Relaxed structures: Fm-3m LiBr(100) on R-3m NaLuS2(10-14)

2 cells of LiBr(100) on 1 of NaLuS2(10-14), with [011] along [1-210]; the film is strained by +2.9% and +0.4% in the plane and −0.9% along its normal. The learned potential PET-MAD placed the film on the substrate, for up to three pairs of terminations. DFT then relaxed up to 6 Å on each side of the interface, with the rest of the substrate held and the rest of the film rigid, and the same atoms of each slab alone.

The interface (14 Br, 14 Li, 7 Lu, 7 Na and 14 S atoms), relaxed in r2SCAN+rVV10:
56
Lattice="3.8648 0 0 0 7.9165 0 0 0 50.4" pbc="T T F"
S 1.936 6.633 7.377
Na 0.004 4.527 7.494
S 1.935 2.329 7.605
Lu 0.002 0.44 7.705
S 0.001 0.579 10.274
Lu 1.933 2.466 10.277
Na 1.932 6.378 10.258
S 0.001 4.301 10.374
S 1.932 2.478 12.972
Na 0 0.369 13.061
Lu 0 4.328 13.061
S 1.932 6.177 13.149
S 0 4.365 15.737
Na 1.932 2.256 15.825
Lu 1.932 6.214 15.825
S 0 0.148 15.913
S 1.932 6.252 18.501
Lu 0 0.185 18.59
Na 0 4.143 18.59
S 1.932 2.034 18.678
S 0 0.221 21.255
Lu 1.932 2.059 21.366
S 0 3.904 21.419
Na 1.932 6.026 21.369
S 1.932 2.132 24.056
Lu 3.864 4.025 24.052
Na 3.864 7.881 24.06
S 1.932 5.795 24.203
Li 1.932 1.879 26.71
Li 1.934 6.012 26.699
Br 3.863 3.876 26.87
Br 3.864 7.914 26.914
Br 1.931 5.892 29.524
Br 1.931 1.967 29.551
Li 3.864 3.932 29.629
Li 0 7.9 29.574
Li 1.93 1.949 32.248
Br 3.862 3.928 32.248
Li 1.93 5.907 32.248
Br 3.862 7.886 32.248
Br 1.93 1.949 34.946
Li 3.862 3.928 34.946
Br 1.93 5.907 34.946
Li 3.862 7.886 34.946
Li 1.93 1.949 37.643
Br 3.862 3.928 37.643
Li 1.93 5.907 37.643
Br 3.862 7.886 37.643
Br 1.93 1.945 40.298
Br 1.93 5.903 40.298
Li 0.011 3.936 40.38
Li 0.011 7.894 40.38
Li 1.934 1.951 42.846
Li 1.934 5.91 42.846
Br 0 3.924 43.07
Br 0 7.882 43.07

The strained slab of Fm-3m LiBr(100) alone (14 Br and 14 Li atoms), relaxed in r2SCAN+rVV10:
28
Lattice="3.8648 0 0 0 7.9165 0 0 0 30.24" pbc="T T F"
Br 3.86 3.917 6.996
Br 3.86 7.875 6.996
Li 1.927 1.941 7.22
Li 1.927 5.899 7.22
Li 3.858 3.922 9.686
Li 3.858 7.88 9.686
Br 1.927 1.94 9.767
Br 1.927 5.898 9.767
Li 1.926 1.942 12.422
Br 3.858 3.921 12.422
Li 1.926 5.9 12.422
Br 3.858 7.88 12.422
Br 1.926 1.942 15.12
Li 3.858 3.921 15.12
Br 1.926 5.9 15.12
Li 3.858 7.88 15.12
Li 1.926 1.942 17.817
Br 3.858 3.921 17.817
Li 1.926 5.9 17.817
Br 3.858 7.88 17.817
Br 1.926 1.938 20.473
Br 1.926 5.896 20.473
Li 0.007 3.929 20.554
Li 0.007 7.888 20.554
Li 1.93 1.945 23.02
Li 1.93 5.903 23.02
Br 3.861 3.917 23.244
Br 3.861 7.875 23.244
